Relaxed surfaces of LaLi2GaSe4 (I-42m)

Miller indices refer to the conventional cell with roughly a = 6.8 Å, c = 7.7 Å. A slab's termination, or an adsorbate's site, needn't be the most stable one. Unless it was free, the lattice is the bulk crystal's, which may come from another functional.

A (100) slab (3 Ga, 3 La, 6 Li and 12 Se atoms), relaxed in r2SCAN:
24
Lattice="6.9188 0 0 0 7.6824 0 0 0 25.3692" pbc="T T F"
Se 5.857 2.096 7.667
Se 1.061 5.586 7.667
Ga 0 3.841 8.893
Li 3.989 2.387 9.292
Li 2.93 5.296 9.292
La 0 0 9.427
Se 1.596 2.651 10.377
Se 5.322 5.032 10.377
Se 4.924 1.366 11.386
Se 1.995 6.317 11.386
Ga 3.459 0 12.685
Li 0 2.104 12.685
La 3.459 3.841 12.685
Li 0 5.578 12.685
Se 1.995 1.366 13.983
Se 4.924 6.317 13.983
Se 5.322 2.651 14.992
Se 1.596 5.032 14.992
La 0 0 15.942
Li 2.93 2.387 16.077
Li 3.989 5.296 16.077
Ga 0 3.841 16.476
Se 1.061 2.096 17.702
Se 5.857 5.586 17.702

A (110) slab (3 Ga, 3 La, 6 Li and 12 Se atoms), relaxed in r2SCAN:
24
Lattice="6.2201 0 0 -1.4759 6.0425 0 0 0 30.3171" pbc="T T F"
Se 1.126 1.276 8.299
Li 5.041 1.955 8.393
Se 3.955 0.252 10.07
Ga 0.144 0.106 10.157
Se -0.881 3.798 10.154
La 2.223 3.093 10.389
Se 0.868 1.082 12.265
Li 3.253 0.191 12.635
Li 5.44 3.086 12.675
Se 3.185 4.181 13.179
La 0.037 0.067 15.159
Se 3.145 0.846 15.159
Ga 2.36 3.114 15.159
Se -0.032 3.25 15.159
Se 3.185 4.181 17.138
Li 5.44 3.086 17.642
Li 3.253 0.191 17.682
Se 0.868 1.082 18.053
La 2.223 3.093 19.928
Ga 0.144 0.106 20.16
Se 3.955 0.252 20.247
Se -0.881 3.798 20.163
Li 5.041 1.955 21.924
Se 1.126 1.276 22.018

A (101) slab (6 Ga, 6 La, 12 Li and 24 Se atoms), relaxed in r2SCAN:
48
Lattice="6.9188 0 0 0 10.3388 0 0 0 31.0635" pbc="T T F"
Se 2.472 1.555 7.703
Se 6.482 4.686 7.916
Li 4.538 2.991 7.976
Ga 0.678 2.732 8.563
Li 6.758 9.28 9.145
Se 5.862 1.201 9.264
Se 1.908 8.054 9.628
La 3.107 0.364 10.396
La 0.046 5.969 10.521
Se 1.676 3.391 10.996
Se 5.214 8.385 10.982
Li 6.613 1.82 11.594
Li 3.19 7.07 11.628
Se 4.601 5.281 12.782
Se 1.118 0.159 12.852
Ga 3.202 3.365 12.94
Ga 6.633 8.571 12.934
Se 4.573 1.425 13.035
Se 1.191 6.679 13.24
Li 6.654 4.788 14.218
Li 3.174 9.99 14.275
Se 1.799 3.428 14.882
Se 5.221 8.606 14.861
La 6.676 1.083 15.521
La 3.217 6.243 15.542
Se 5.258 3.898 16.182
Se 1.761 9.059 16.202
Li 3.195 2.538 16.846
Li 6.634 7.675 16.789
Se 4.65 0.648 17.823
Se 1.113 5.901 18.029
Ga 6.662 3.961 18.123
Ga 3.174 9.094 18.13
Se 4.578 7.168 18.212
Se 1.142 2.045 18.281
Li 6.649 0.257 19.436
Li 3.154 5.506 19.469
Se 5.135 3.935 20.068
Se 1.754 9.28 20.082
La 3.505 1.357 20.543
La 6.567 6.962 20.667
Se 5.368 9.61 21.435
Se 2.403 6.125 21.799
Li 3.298 8.385 21.919
Ga 4.137 4.594 22.501
Se 3.022 2.64 23.147
Li 1.079 4.335 23.088
Se 5.931 5.771 23.361

A (211) slab (8 Ga, 8 La, 16 Li and 32 Se atoms), relaxed in r2SCAN with the first 24 atoms held:
64
Lattice="10.3388 0 0 -1.0784 12.3934 0 0 0 27.1206" pbc="T T F"
Se 1.832 1.709 12.028
Se 1.293 7.906 12.028
Li 0.349 5.533 12.125
Li -0.19 11.73 12.125
Se 5.008 3.561 12.492
Se 4.469 9.758 12.492
Se 8.882 3.804 12.655
Se 8.343 10.001 12.655
La 4.63 0.403 12.843
La 4.091 6.6 12.843
Li 8.372 1.469 13.56
Li 7.833 7.666 13.56
Se 1.72 4.931 14.196
Se 1.18 11.128 14.196
Ga 1.776 2.536 14.278
Ga 1.237 8.732 14.278
Se 6.462 5.975 14.898
Se 5.923 12.171 14.898
Li 5.518 3.602 14.995
Li 4.979 9.799 14.995
Se 10.178 1.63 15.362
Se 9.638 7.826 15.362
Se 3.713 1.873 15.525
Se 3.174 8.069 15.525
Se 1.88 2.67 8.334
Se 1.34 8.917 8.334
Li 7.64 5.735 8.853
Ga 2.245 0.547 9.131
Se 7.079 3.414 9.081
Ga 1.696 6.793 9.1
Se 6.627 9.792 9.051
Li 6.211 1.08 9.295
Se -0.271 5.587 9.476
Se -0.828 11.811 9.507
Li 5.287 7.88 9.707
Se 3.722 5.941 9.82
Se 3.183 12.082 9.861
La 9.777 2.371 10.093
La 9.228 8.74 10.099
Li 3.294 3.412 10.392
Li 2.609 9.675 10.511
Se 6.931 6.727 11.238
Ga 6.944 4.292 11.336
Ga 6.43 10.578 11.301
Se 7.452 0.586 11.381
La 9.281 4.699 15.72
La 8.748 10.871 15.854
Li 2.066 11.896 16.518
Li 2.472 5.742 16.588
Ga 7.006 0.542 17.228
Se 6.933 2.992 17.247
Ga 6.379 6.743 17.217
Se 6.35 9.165 17.193
Li 0.296 1.529 17.744
Li -0.616 8.11 17.876
Se 0.823 10.157 17.959
Se 1.192 3.815 18.126
La 4.048 2.914 18.197
La 3.535 9.168 18.192
Se 8.4 6.068 18.342
Se 4.361 5.988 18.383
Se 7.88 12.24 18.384
Se 3.878 12.274 18.407
Li 8.888 3.724 18.926
